Relaxed point defects in Sr2PdSn6 (Cmce)

Each is one defect in a periodic cell, named by the atoms that it adds and removes. Nearby atoms may have rearranged, and its site needn't be the most stable one. Unless it was free, the lattice is the bulk crystal's, which may come from another functional.

One Sr vacancy (Pd12Sn72Sr23), relaxed in r2SCAN:
107
Lattice="9.0973 0 0 -13.646 -13.4848 0 -13.646 -13.4848 -25.1354" pbc="T T T"
Sn -13.645 -16.853 -24.302
Sn -9.097 -16.86 -24.264
Sn -23.236 -25.735 -24.174
Sn -17.667 -25.69 -24.158
Sn -17.684 -21.474 -24.173
Sn -14.164 -21.495 -24.16
Sr -20.486 -23.611 -23.032
Sr -11.38 -19.19 -23.037
Sr -6.82 -14.54 -23.035
Sr -15.897 -18.971 -22.925
Sr -11.388 -14.747 -22.924
Pd -13.59 -21.322 -21.558
Pd -9.1 -16.872 -21.561
Pd -4.606 -12.421 -21.558
Sn -18.122 -23.483 -20.356
Sn -22.817 -23.739 -20.343
Sn -20.282 -21.392 -20.294
Sn -16.033 -21.398 -20.322
Sn -18.183 -19.278 -20.28
Sn -13.65 -18.954 -20.266
Sn -13.643 -14.789 -20.267
Sn -9.109 -14.463 -20.278
Sn -11.263 -12.338 -20.313
Sn -7.011 -12.344 -20.295
Sn -11.502 -16.9 -20.239
Sn -15.795 -16.834 -20.237
Sn -20.605 -21.375 -17.44
Sn -15.798 -21.363 -17.442
Sn -13.653 -19.276 -17.397
Sn -18.182 -18.971 -17.402
Sn -16.065 -16.862 -17.392
Sn -11.229 -16.87 -17.394
Sn -9.112 -14.766 -17.402
Sn -13.643 -14.462 -17.397
Sn -11.499 -12.371 -17.435
Sn -6.689 -12.356 -17.441
Sn -4.535 -10.27 -17.445
Sn -9.109 -9.978 -17.433
Pd -18.199 -21.372 -16.117
Pd -13.647 -16.871 -16.104
Pd -9.094 -12.369 -16.115
Sr -15.924 -19.116 -14.675
Sr -11.369 -19.115 -14.684
Sr -11.38 -14.607 -14.676
Sr -6.819 -14.607 -14.684
Sr -6.828 -10.119 -14.696
Sr -2.271 -10.119 -14.692
Sn -13.647 -16.853 -13.42
Sn -9.097 -16.857 -13.429
Sn -9.089 -12.356 -13.426
Sn -4.563 -12.363 -13.42
Sn -4.559 -7.867 -13.429
Sn 0.01 -7.87 -13.418
Sn -18.195 -19.104 -11.692
Sn -13.647 -19.108 -11.681
Sn -13.644 -14.61 -11.682
Sn -9.103 -14.617 -11.686
Sn -9.108 -10.115 -11.685
Sn -4.543 -10.12 -11.686
Sr -15.928 -16.856 -10.426
Sr -11.368 -16.854 -10.426
Sr -11.377 -12.363 -10.431
Sr -6.821 -12.362 -10.432
Sr -6.826 -7.86 -10.432
Sr -2.274 -7.859 -10.429
Pd -9.099 -14.604 -8.995
Pd -4.548 -10.101 -8.997
Pd -0.004 -5.602 -8.991
Sn -9.096 -16.999 -7.693
Sn -13.646 -16.696 -7.691
Sn -11.514 -14.605 -7.691
Sn -6.685 -14.604 -7.693
Sn -4.552 -12.511 -7.716
Sn -9.097 -12.202 -7.712
Sn -6.969 -10.107 -7.712
Sn -2.131 -10.107 -7.703
Sn -0.001 -8.009 -7.715
Sn -4.552 -7.697 -7.71
Sn -2.416 -5.608 -7.686
Sn 2.413 -5.607 -7.693
Sn -6.697 -10.104 -4.863
Sn -2.429 -10.104 -4.855
Sn -11.232 -14.608 -4.836
Sn -6.958 -14.611 -4.838
Sn -9.096 -12.508 -4.838
Sn -4.56 -12.203 -4.845
Sn -4.558 -8.002 -4.837
Sn 0.006 -7.701 -4.842
Sn -2.132 -5.601 -4.831
Sn 2.142 -5.6 -4.837
Sn -0.001 -3.506 -4.803
Sn 4.544 -3.216 -4.806
Pd -13.64 -14.587 -3.514
Pd -9.114 -10.104 -3.539
Pd -4.544 -5.614 -3.51
Sr -11.383 -12.347 -2.165
Sr -2.265 -7.864 -2.164
Sr -6.834 -12.355 -2.15
Sr -6.826 -7.866 -2.147
Sr -2.284 -3.362 -2.06
Sr 2.262 -3.372 -2.062
Sn -9.009 -10.128 -0.839
Sn -4.699 -10.095 -0.8
Sn -4.598 -5.685 -0.797
Sn 0.028 -5.695 -0.769
Sn -0.047 -1.051 -0.804
Sn 4.59 -1.056 -0.767
